Relaxed structures from a DFT study of these cases:
- Cu on Ga's site with added H near the interface of amorphous Al2O3 on amorphous InGaZnO4
- Cu on Ga's site near the interface of amorphous Al2O3 on amorphous InGaZnO4

They can include metastable forms and reference structures, such as a clean host or a free molecule. Learned potentials proposed many of the starting structures, and made any amorphous part.

A periodic cell (Al52CuGa19HIn20O158Zn20, charge +1), relaxed in r2SCAN:
271
Lattice="11 0 0 0 11 0 0 0 25.6374" pbc="T T T"
O 7.58 9.478 0.228
Ga 8.31 3.745 0.314
O 0.285 9.914 0.252
In 2.587 3.945 0.498
Zn 6.947 0.248 0.681
Zn 3.555 0.535 0.674
O 5.717 7.189 0.676
Ga 5.705 5.3 1.077
O 8.98 5.322 1.1
In 3.587 7.509 1.085
O 1.4 7.717 1.144
In 9.416 9.084 1.054
O 5.856 3.226 1.18
In 10.957 6.141 1.166
O 3.85 5.379 1.339
O 3.091 2.193 1.65
O 9.091 2.657 1.618
Zn 10.995 2.89 1.643
O 3.346 9.819 1.612
O 0.42 0.966 1.753
Zn 1.469 9.638 1.849
O 0.934 4.47 2.191
O 5.834 0.284 2.365
O 9.638 7.54 2.545
O 8.796 10.594 2.476
Ga 5.796 2.117 2.576
O 6.396 5.556 2.878
Zn 8.449 5.807 2.947
Ga 10.368 0.305 3.09
O 4.288 7.702 3.106
Ga 2.836 2.015 3.442
Zn 8.85 2.879 3.511
O 0.397 9.726 3.506
In 4.277 9.884 3.499
O 1.042 6.712 3.728
O 7.152 2.104 3.84
O 4.587 2.686 3.894
Zn 4.968 4.697 3.956
Ga 1.334 4.87 3.978
Ga 10.727 7.981 3.98
In 7.374 10.92 4.129
O 2.917 0.364 4.203
O 9.345 4.553 4.27
Zn 2.861 7.122 4.273
In 6.024 7.319 4.302
O 1.635 3.005 4.377
O 10.104 1.462 4.5
O 6.024 9.384 4.479
O 3.197 5.191 4.589
O 7.916 6.9 5.029
Zn 1.587 10.186 5.037
O 2.933 8.824 5.159
Ga 5.71 2.428 5.49
O 6.141 4.244 5.546
O 8.752 10.069 5.503
Zn 0.106 2.95 5.649
O 10.652 8.129 5.787
O 6.555 0.888 5.934
O 0.835 4.899 5.913
In 8.261 4.992 5.965
O 5.042 6.826 6.141
In 2.774 4.049 6.393
In 9.766 0.546 6.501
O 4.131 2.35 6.602
In 8.656 8.241 6.596
Zn 0.268 6.526 6.735
O 0.828 10.739 6.747
O 9.708 2.632 7.03
In 3.837 8.271 6.952
Zn 2.727 0.915 7.072
O 1.488 2.514 7.178
Zn 5.625 5.366 7.342
O 4.144 10.384 7.338
O 9.389 6.301 7.407
O 1.7 7.645 7.68
In 6.331 10.816 7.655
O 7.404 4.425 7.798
O 7.014 8.818 7.797
Ga 0.785 9.272 7.893
O 8.395 0.422 8.143
O 3.959 4.514 8.104
In 8.058 2.558 8.505
Ga 4.369 2.675 8.547
O 6.038 1.844 8.634
O 10.085 9.034 8.609
In 0.217 3.042 8.774
Zn 8.527 5.488 9.025
O 3.292 1.14 9.124
O 4.148 8.301 9.053
Ga 3.856 10.206 9.237
O 5.853 6.077 9.254
O 1.924 9.743 9.374
O 10.894 1.101 9.486
O 9.435 3.813 9.645
In 6.254 8.096 9.597
Zn 2.2 7.662 9.667
O 5.66 10.344 9.919
O 1.684 3.838 10.017
In 9.281 10.975 10.005
Zn 1.583 0.525 10.065
Ga 9.883 7.922 10.109
Ga 4.514 5.236 10.172
O 8.244 7.043 10.197
O 4.512 3.361 10.382
Zn 6.053 1.347 10.547
O 8.008 1.569 10.575
O 0.424 7.072 10.626
O 3.086 6.362 10.801
Ga 2.872 2.906 11.208
O 9.475 9.373 11.258
In 1.198 5.24 11.597
O 2.155 1.295 11.7
In 9.154 2.857 11.74
Cu 4.315 7.457 11.807
O 3.542 9.227 11.772
O 5.277 5.912 11.955
Zn 7.485 6.308 11.951
O 5.908 8.324 12.053
O 5.202 1.187 12.234
H 0.465 7.822 12.202
Zn 5.22 10.275 12.229
O 10.923 3.646 12.276
O 8.07 4.57 12.364
O 2.814 4.131 12.541
O 10.097 0.987 12.723
Ga 0.911 1.177 13.044
O 0.321 8.261 13.082
Ga 9.574 9.01 13.069
O 8.233 7.719 13.251
Ga 2.55 9.225 13.327
Zn 4.294 4.841 13.434
O 0.638 5.583 13.614
O 2.681 7.409 13.649
Ga 5.926 2.02 13.671
O 7.79 2.194 13.714
O 5.857 3.832 13.944
Ga 6.642 8.384 13.867
O 1.572 10.657 13.923
Al 7.727 4.075 14.03
O 6.313 10.176 14.041
Al 0.08 3.982 14.074
O 0.958 2.443 14.322
Al 0.913 7.036 14.47
O 9.538 9.951 14.607
In 9.309 1.087 14.783
O 9.426 3.829 14.816
O 7.455 5.592 15.009
O 3.332 9.306 15.122
O 4.098 5.734 15.264
O 5.733 7.59 15.273
O 5.324 1.441 15.357
O 10.334 7.268 15.385
Al 3.558 7.511 15.402
Al 2.062 10.412 15.708
Al 6.199 10.92 15.658
O 3.079 3.41 15.806
Al 5.81 5.734 15.828
Al 8.803 6.453 15.866
O 1.928 6.774 15.907
O 0.67 4.243 16.025
Al 9.928 8.924 16.016
Al 1.41 2.507 16.068
Al 2.419 5.037 16.11
O 7.83 0.347 16.201
O 2.277 1.007 16.3
O 8.284 8.161 16.321
O 0.56 9.613 16.349
Al 4.604 2.767 16.397
O 10.527 1.878 16.459
Al 9.815 3.585 16.659
O 5.75 4.119 16.718
O 5.611 9.72 16.803
Al 6.621 8.195 16.958
O 8.967 5.19 17.13
O 8.077 2.85 17.225
O 3.949 7.652 17.3
O 6.614 6.373 17.404
Al 7.292 4.396 17.579
O 2.772 10.155 17.66
Al 7.909 1.185 17.764
Al 4.239 9.294 17.837
O 4.315 1.952 17.92
O 2.545 5.17 17.88
O 1.544 2.583 18.047
Al 2.656 1.067 18.144
Al 1.011 9.575 18.089
Al 2.724 6.855 18.339
O 10.328 3.524 18.487
O 10.211 9.099 18.544
O 6.504 0.545 18.638
Al 10.896 1.793 18.636
O 1.397 7.958 18.61
O 9.336 0.819 18.741
Al 1.173 4.294 18.679
O 6.821 8.504 18.723
O 0.904 0.209 18.811
O 0.148 5.749 18.904
Al 9.48 5.05 19.227
Al 7.235 6.775 19.164
O 7.503 4.75 19.312
Al 10.713 7.443 19.295
O 8.972 6.832 19.357
Al 5.143 1.523 19.464
O 4.585 9.339 19.621
Al 9.489 10.304 19.645
Al 6.409 9.973 19.792
O 3.361 0.891 19.874
O 3.477 6.728 19.947
O 0.464 1.919 20.435
O 1.895 4.232 20.369
O 5.975 6.388 20.361
O 6.013 2.807 20.455
O 8.011 10.2 20.522
Al 0.994 0.201 20.71
Al 4.861 7.759 20.744
Al 6.175 4.623 20.79
O 5.583 0.356 20.874
O 2.095 9.766 20.851
Al 3.786 10.48 20.942
O 9.797 4.7 20.952
O 0.122 7.481 21.024
Al 2.97 5.471 21.07
O 10.468 10.364 21.069
Al 1.307 2.986 21.495
O 6.219 8.783 21.457
O 4.401 4.573 21.645
Al 6.614 1.659 21.822
Al 0.077 5.782 21.827
Al 1.685 8.175 21.777
O 3.632 8.236 22.012
Al 7.606 9.618 22.142
O 1.845 6.278 22.167
O 8.282 2.338 22.258
O 7.21 4.853 22.305
Al 8.893 4.189 22.398
O 1.01 0.485 22.525
O 2.711 2.451 22.507
O 0.449 3.967 22.653
O 3.885 10.93 22.76
Al 4.159 3.369 22.923
Al 10.624 10.244 22.864
O 6.999 0.102 23.016
O 9.078 9.078 22.992
O 5.626 2.397 23.134
O 9.803 5.934 23.103
Al 2.483 0.847 23.307
O 0.79 8.871 23.281
O 5.043 6.436 23.629
Al 4.158 7.904 23.642
Al 6.598 5.755 23.713
Al 5.362 10.826 23.749
Al 9.294 7.462 23.765
Al 8.715 1.716 23.878
O 10.015 0.53 24.191
O 9.326 3.536 24.22
O 7.596 7.163 24.202
Al 0.111 3.934 24.345
O 5.371 9.121 24.258
O 4.074 3.477 24.693
O 2.843 8.047 24.778
O 2.154 0.525 24.967
Al 5.726 2.644 25.025
Al 1.058 8.4 25.017
O 6.709 4.605 25.105
O 5.207 0.808 25.239
O 7.514 1.949 25.19
O 1.01 5.149 25.226
O 10.282 7.665 25.234
Al 6.567 8.216 25.207
O 0.6 2.576 25.359
Al 0.452 0.743 25.508

A periodic cell (Al52CuGa19HIn20O158Zn20, charge +1), relaxed in r2SCAN:
271
Lattice="11 0 0 0 11 0 0 0 25.6374" pbc="T T T"
O 7.584 9.48 0.212
O 0.281 9.911 0.239
Ga 8.298 3.734 0.31
In 2.57 3.928 0.509
O 5.7 7.184 0.642
Zn 6.962 0.254 0.662
Zn 3.559 0.522 0.666
Ga 5.697 5.294 1.047
In 9.417 9.07 1.047
O 8.984 5.304 1.08
In 3.568 7.491 1.065
O 1.389 7.71 1.132
O 5.861 3.21 1.167
In 10.963 6.125 1.171
O 3.847 5.362 1.327
O 3.099 2.176 1.64
O 9.078 2.626 1.595
Zn 10.977 2.873 1.64
O 3.35 9.803 1.584
O 0.423 0.955 1.746
Zn 1.476 9.632 1.833
O 0.941 4.435 2.174
O 5.845 0.257 2.333
O 9.661 7.519 2.519
O 8.808 10.578 2.456
Ga 5.794 2.084 2.553
O 6.397 5.527 2.825
Zn 8.462 5.783 2.931
Ga 10.384 0.269 3.084
O 4.287 7.67 3.057
Ga 2.84 1.975 3.429
Zn 8.868 2.815 3.5
O 0.412 9.695 3.492
In 4.28 9.842 3.474
O 1.057 6.656 3.706
O 7.153 2.068 3.82
O 4.593 2.631 3.882
Zn 4.942 4.653 3.877
Ga 1.299 4.807 3.984
Ga 10.758 7.94 3.956
In 7.396 10.886 4.113
O 2.93 0.324 4.181
O 9.416 4.501 4.194
In 6.058 7.287 4.196
Zn 2.895 7.044 4.254
O 1.609 2.934 4.353
O 6.045 9.348 4.427
O 10.095 1.404 4.5
O 3.179 5.103 4.556
O 7.945 6.822 4.928
Zn 1.614 10.14 5.024
O 2.95 8.777 5.096
O 6.168 4.212 5.422
Ga 5.769 2.381 5.457
O 8.771 9.989 5.458
Zn 0.17 2.834 5.695
O 10.668 8.062 5.76
O 6.643 0.859 5.945
O 0.842 4.826 5.918
In 8.346 4.924 5.891
O 4.999 6.763 5.958
In 2.801 3.989 6.388
In 9.82 0.414 6.491
In 8.668 8.149 6.529
O 4.222 2.313 6.607
Zn 0.286 6.471 6.724
O 0.887 10.669 6.743
In 3.887 8.212 6.871
Zn 2.791 0.873 7.081
O 9.847 2.455 7.094
Zn 5.657 5.241 7.058
O 1.576 2.457 7.202
O 9.379 6.23 7.347
O 4.202 10.313 7.261
O 7.52 4.16 7.619
O 1.768 7.578 7.603
In 6.412 10.716 7.63
O 7.021 8.701 7.703
Ga 0.886 9.215 7.913
O 4.029 4.475 8.055
O 8.476 0.279 8.154
In 8.124 2.399 8.507
Ga 4.481 2.596 8.556
O 10.19 8.991 8.62
O 6.106 1.7 8.698
In 0.264 2.94 8.823
O 6.089 5.932 8.81
Zn 8.425 5.39 8.924
O 4.186 8.168 8.99
O 3.389 1.07 9.108
Ga 3.938 10.135 9.137
O 2.046 9.672 9.347
In 6.3 7.906 9.513
O 0.04 1.014 9.591
O 9.413 3.718 9.646
Zn 2.334 7.417 9.555
O 5.723 10.159 9.828
Ga 4.707 5.252 9.876
O 1.696 3.894 9.982
In 9.421 10.861 10.004
O 8.399 6.996 10.132
Ga 10.052 7.839 10.099
Zn 1.749 0.411 10.184
O 4.593 3.41 10.334
O 0.58 6.901 10.392
Zn 6.156 1.017 10.585
O 8.086 1.398 10.612
O 3.302 6.194 10.802
Ga 2.933 3.025 11.127
O 5.803 6.446 11.182
O 9.769 9.291 11.293
H 3.38 9.033 11.356
In 1.2 5.278 11.603
O 2.177 1.463 11.697
In 9.137 2.839 11.715
O 3.158 9.844 11.834
Zn 7.727 6.357 11.919
Cu 4.401 7.094 12.091
O 5.258 1.14 12.272
O 10.897 3.689 12.256
O 8.095 4.575 12.395
O 2.793 4.168 12.538
O 5.492 8.438 12.604
Zn 4.964 10.309 12.71
O 10.11 1.07 12.776
Ga 0.93 1.331 13.025
Ga 9.754 8.999 13.111
O 8.264 7.81 13.216
O 3.134 7.465 13.34
Ga 2.192 9.166 13.338
O 0.487 8.323 13.422
O 0.569 5.635 13.633
Ga 5.977 2.017 13.682
O 7.808 2.242 13.783
O 5.82 3.843 13.923
Zn 3.98 4.37 13.903
O 1.503 10.819 13.938
Al 0.004 4.03 14.03
Ga 6.724 8.457 13.998
Al 7.715 4.121 14.054
O 6.394 10.266 14.198
O 0.97 2.58 14.337
Al 0.599 7.019 14.625
O 9.464 9.955 14.63
In 9.317 1.076 14.794
O 9.41 3.912 14.864
O 7.405 5.639 15.039
O 3.14 9.299 15.056
O 4.095 5.775 15.329
Al 3.634 7.576 15.285
O 5.351 1.502 15.407
O 5.69 7.648 15.367
O 10.191 7.275 15.633
O 3.118 3.499 15.738
O 1.962 6.855 15.683
Al 1.971 10.505 15.666
Al 6.235 0.001 15.785
Al 5.789 5.784 15.878
Al 8.631 6.518 16.042
Al 1.36 2.567 16.083
O 0.682 4.324 16.119
Al 2.389 5.137 16.112
Al 9.823 9.018 16.115
O 7.884 0.364 16.296
O 2.276 1.086 16.298
O 8.143 8.272 16.335
Al 4.606 2.799 16.435
O 0.481 9.714 16.361
O 10.522 1.935 16.459
Al 9.785 3.625 16.681
O 5.727 4.162 16.759
O 5.534 9.803 16.858
Al 6.499 8.254 17.008
O 8.911 5.2 17.206
O 8.052 2.877 17.262
O 3.92 7.716 17.305
O 6.635 6.41 17.431
Al 7.256 4.399 17.643
O 2.721 10.222 17.656
Al 7.911 1.231 17.83
O 4.283 2.008 17.948
O 2.518 5.273 17.864
Al 4.168 9.355 17.869
O 1.54 2.637 18.055
Al 0.98 9.634 18.072
Al 2.629 1.111 18.151
Al 2.728 6.931 18.375
O 10.311 3.557 18.504
O 10.156 9.14 18.509
Al 1.142 4.359 18.643
O 1.364 8.006 18.575
O 6.479 0.593 18.653
Al 10.889 1.844 18.676
O 0.874 0.254 18.824
O 9.332 0.877 18.797
O 6.76 8.534 18.76
O 0.108 5.799 18.872
Al 9.454 5.089 19.231
Al 7.208 6.817 19.202
Al 10.689 7.482 19.282
O 7.47 4.782 19.359
O 8.944 6.878 19.366
Al 5.112 1.559 19.488
O 4.543 9.379 19.642
Al 9.47 10.338 19.655
Al 6.373 10.011 19.815
O 3.336 0.921 19.883
O 3.457 6.775 19.97
O 1.868 4.288 20.346
O 5.944 6.42 20.386
O 0.457 1.952 20.455
O 5.993 2.835 20.462
O 7.989 10.226 20.522
Al 0.975 0.229 20.723
Al 6.152 4.65 20.81
Al 4.843 7.798 20.767
O 2.069 9.79 20.846
O 5.56 0.388 20.884
O 9.788 4.73 20.946
O 0.119 7.504 21.004
Al 3.754 10.508 20.956
Al 2.951 5.503 21.08
O 10.453 10.379 21.072
Al 1.305 3.036 21.485
O 6.199 8.82 21.465
O 4.374 4.59 21.641
Al 6.604 1.684 21.827
Al 0.065 5.809 21.827
Al 1.669 8.203 21.782
O 3.612 8.279 22.021
Al 7.596 9.642 22.146
O 8.274 2.356 22.245
O 1.83 6.311 22.176
O 7.197 4.871 22.308
Al 8.884 4.216 22.396
O 0.997 0.495 22.532
O 2.694 2.477 22.499
O 0.446 4.005 22.649
O 3.866 10.959 22.761
Al 4.143 3.389 22.927
Al 10.611 10.256 22.872
O 6.986 0.123 23.012
O 9.065 9.091 22.987
O 5.614 2.423 23.128
O 9.78 5.956 23.088
Al 2.466 0.876 23.312
O 0.772 8.881 23.277
O 5.026 6.447 23.592
Al 4.144 7.916 23.643
Al 6.582 5.77 23.713
Al 5.348 10.837 23.742
Al 9.275 7.476 23.764
Al 8.715 1.734 23.865
O 10.002 0.536 24.186
O 9.322 3.548 24.203
O 7.578 7.178 24.192
Al 0.107 3.938 24.342
O 5.357 9.133 24.253
O 4.057 3.48 24.693
O 2.824 8.043 24.766
O 2.149 0.534 24.966
Al 5.714 2.646 25.018
Al 1.042 8.395 25.012
O 6.693 4.609 25.092
O 5.202 0.817 25.226
O 7.508 1.958 25.168
O 1.008 5.15 25.22
O 10.272 7.662 25.223
Al 6.557 8.231 25.201
O 0.589 2.573 25.348
Al 0.446 0.74 25.508

A periodic cell (Al52CuGa19HIn20O158Zn20, charge +1), relaxed in r2SCAN:
271
Lattice="11 0 0 0 11 0 0 0 25.6374" pbc="T T T"
O 7.583 9.479 0.212
O 0.279 9.91 0.243
Ga 8.297 3.734 0.311
In 2.57 3.928 0.51
O 5.695 7.187 0.647
Zn 6.959 0.251 0.664
Zn 3.557 0.52 0.667
Ga 5.696 5.296 1.047
O 8.978 5.307 1.081
In 3.563 7.489 1.074
O 1.385 7.708 1.135
In 9.414 9.069 1.05
O 5.861 3.209 1.169
In 10.956 6.125 1.169
O 3.847 5.359 1.335
O 3.09 2.175 1.64
O 9.076 2.628 1.598
Zn 10.976 2.874 1.643
O 3.345 9.806 1.593
O 0.419 0.954 1.75
Zn 1.471 9.628 1.84
O 0.933 4.441 2.18
O 5.845 0.258 2.336
O 9.659 7.518 2.526
O 8.804 10.576 2.459
Ga 5.797 2.084 2.556
O 6.392 5.53 2.827
Zn 8.455 5.786 2.933
Ga 10.38 0.267 3.087
O 4.271 7.671 3.068
Ga 2.835 1.974 3.429
Zn 8.864 2.818 3.501
O 0.409 9.695 3.5
In 4.269 9.842 3.486
O 1.06 6.665 3.725
O 7.151 2.069 3.831
O 4.588 2.63 3.878
Zn 4.929 4.652 3.865
Ga 1.296 4.817 3.988
Ga 10.754 7.941 3.967
In 7.387 10.883 4.117
O 2.923 0.329 4.194
O 9.407 4.505 4.196
In 6.043 7.286 4.206
Zn 2.896 7.051 4.291
O 1.61 2.941 4.354
O 6.038 9.345 4.428
O 10.092 1.403 4.501
O 3.173 5.103 4.561
O 7.929 6.823 4.938
Zn 1.603 10.146 5.037
O 2.947 8.79 5.123
O 6.149 4.217 5.418
Ga 5.759 2.383 5.455
O 8.767 9.993 5.459
Zn 0.162 2.827 5.676
O 10.657 8.063 5.772
O 6.598 0.842 5.94
O 0.833 4.826 5.931
In 8.336 4.922 5.895
O 4.967 6.778 5.966
In 2.788 3.982 6.385
In 9.806 0.422 6.499
In 8.651 8.155 6.533
O 4.208 2.312 6.608
Zn 0.279 6.475 6.739
O 0.868 10.671 6.758
In 3.867 8.22 6.91
Zn 5.634 5.25 7.048
Zn 2.806 0.862 7.088
O 9.817 2.482 7.068
O 1.562 2.444 7.205
O 4.165 10.313 7.344
O 9.364 6.232 7.352
O 7.492 4.16 7.614
O 1.76 7.582 7.635
In 6.369 10.72 7.644
O 7.001 8.709 7.708
Ga 0.871 9.209 7.918
O 8.445 0.287 8.146
O 4.013 4.477 8.055
In 8.11 2.408 8.506
Ga 4.473 2.612 8.55
O 10.171 9 8.625
O 6.09 1.707 8.691
In 0.22 3.016 8.775
O 6.076 5.944 8.795
Zn 8.376 5.411 8.918
O 4.169 8.164 9.028
O 3.383 1.093 9.147
Ga 3.912 10.103 9.251
O 2.002 9.702 9.379
In 6.293 7.913 9.526
O 10.921 1.099 9.559
O 9.389 3.757 9.636
Zn 2.327 7.476 9.631
Ga 4.701 5.258 9.879
O 5.729 10.166 9.854
Zn 1.643 0.529 9.983
O 1.69 3.852 9.982
In 9.371 10.855 10.001
O 8.381 7.014 10.133
Ga 10.044 7.84 10.102
O 4.596 3.411 10.332
O 0.565 6.891 10.396
Zn 6.14 1.051 10.579
O 8.069 1.423 10.603
O 3.292 6.186 10.826
Ga 2.94 2.978 11.107
O 5.799 6.42 11.167
O 9.761 9.3 11.289
In 1.221 5.259 11.591
O 2.159 1.382 11.655
In 9.142 2.851 11.7
Zn 7.724 6.363 11.918
O 3.265 10.017 11.906
H 2.95 10.963 11.899
Cu 4.413 7.119 12.063
O 5.271 1.144 12.275
O 10.91 3.673 12.257
O 8.1 4.578 12.389
O 2.788 4.095 12.533
O 5.574 8.397 12.586
Zn 5.088 10.268 12.679
O 10.086 1.063 12.757
Ga 0.897 1.329 13.011
Ga 9.787 8.999 13.107
O 8.31 7.789 13.228
O 3.171 7.508 13.323
Ga 2.255 9.189 13.294
O 0.528 8.337 13.389
O 0.6 5.636 13.613
Ga 5.983 2.025 13.682
O 7.814 2.249 13.793
O 5.826 3.849 13.915
Zn 3.985 4.369 13.882
O 1.489 10.822 13.921
Al 0.02 4.038 14.036
Al 7.722 4.125 14.047
Ga 6.768 8.428 14.015
O 6.441 10.244 14.2
O 0.971 2.568 14.325
Al 0.627 7.033 14.591
O 9.48 9.952 14.627
In 9.314 1.069 14.791
O 9.417 3.937 14.857
O 7.406 5.643 15.031
O 3.141 9.307 15.057
O 4.099 5.776 15.306
Al 3.642 7.585 15.275
O 5.359 1.494 15.401
O 5.698 7.646 15.368
O 10.213 7.278 15.601
Al 1.963 10.504 15.643
O 3.123 3.495 15.729
O 1.974 6.857 15.667
Al 6.245 10.992 15.778
Al 5.789 5.784 15.873
Al 8.661 6.506 16.008
Al 1.365 2.564 16.072
O 0.69 4.323 16.086
Al 2.396 5.138 16.097
Al 9.835 9.011 16.11
O 7.89 0.362 16.298
O 2.273 1.079 16.291
O 8.155 8.253 16.324
O 10.519 1.939 16.444
Al 4.611 2.794 16.427
O 0.487 9.714 16.359
Al 9.782 3.625 16.673
O 5.73 4.159 16.749
O 5.546 9.796 16.855
Al 6.511 8.243 17.008
O 8.916 5.207 17.197
O 8.053 2.884 17.256
O 3.923 7.715 17.298
O 6.624 6.402 17.437
Al 7.256 4.41 17.636
O 2.729 10.225 17.667
Al 7.914 1.236 17.827
O 4.285 2.006 17.941
O 2.517 5.273 17.851
Al 4.175 9.354 17.861
O 1.541 2.638 18.045
Al 2.632 1.107 18.145
Al 0.989 9.636 18.069
Al 2.732 6.931 18.368
O 10.316 3.56 18.494
O 10.16 9.14 18.503
O 6.482 0.596 18.65
Al 1.149 4.358 18.643
O 1.367 8.005 18.57
Al 10.893 1.846 18.676
O 0.874 0.255 18.822
O 9.336 0.881 18.794
O 6.773 8.533 18.757
O 0.114 5.798 18.872
Al 9.459 5.089 19.229
Al 7.213 6.815 19.201
Al 10.693 7.483 19.279
O 7.476 4.782 19.356
O 8.949 6.877 19.366
Al 5.114 1.561 19.483
O 4.55 9.378 19.638
Al 9.474 10.339 19.65
Al 6.378 10.011 19.81
O 3.338 0.926 19.881
O 3.461 6.773 19.964
O 1.876 4.285 20.343
O 5.948 6.42 20.386
O 0.461 1.954 20.452
O 5.994 2.836 20.46
O 7.993 10.229 20.519
Al 0.979 0.229 20.72
Al 6.155 4.65 20.81
Al 4.846 7.799 20.764
O 2.075 9.791 20.845
O 5.562 0.389 20.88
O 9.793 4.728 20.945
O 0.122 7.506 21.002
Al 3.759 10.513 20.95
Al 2.955 5.505 21.078
O 10.457 10.379 21.068
Al 1.308 3.037 21.484
O 6.202 8.822 21.463
O 4.377 4.591 21.643
Al 6.604 1.685 21.826
Al 0.066 5.811 21.826
Al 1.673 8.204 21.781
O 3.614 8.271 22.022
Al 7.599 9.644 22.143
O 8.275 2.356 22.245
O 1.831 6.309 22.173
O 7.2 4.87 22.308
Al 8.887 4.215 22.395
O 0.998 0.496 22.529
O 2.696 2.477 22.5
O 0.448 4.003 22.648
O 3.868 10.958 22.759
Al 4.144 3.391 22.928
Al 10.613 10.257 22.868
O 6.986 0.123 23.011
O 9.066 9.091 22.985
O 5.615 2.423 23.128
O 9.781 5.958 23.085
Al 2.467 0.874 23.311
O 0.774 8.882 23.277
O 5.027 6.444 23.6
Al 4.143 7.913 23.646
Al 6.583 5.769 23.713
Al 5.349 10.835 23.741
Al 9.274 7.476 23.764
Al 8.716 1.733 23.865
O 10.004 0.535 24.185
O 9.323 3.548 24.203
O 7.578 7.177 24.194
Al 0.109 3.935 24.342
O 5.356 9.131 24.253
O 4.058 3.48 24.695
O 2.823 8.042 24.771
O 2.148 0.531 24.965
Al 5.714 2.644 25.019
Al 1.041 8.395 25.013
O 6.693 4.609 25.093
O 5.202 0.815 25.227
O 7.508 1.957 25.169
O 1.008 5.148 25.222
O 10.271 7.662 25.224
Al 6.554 8.229 25.203
O 0.589 2.572 25.351
Al 0.446 0.739 25.51
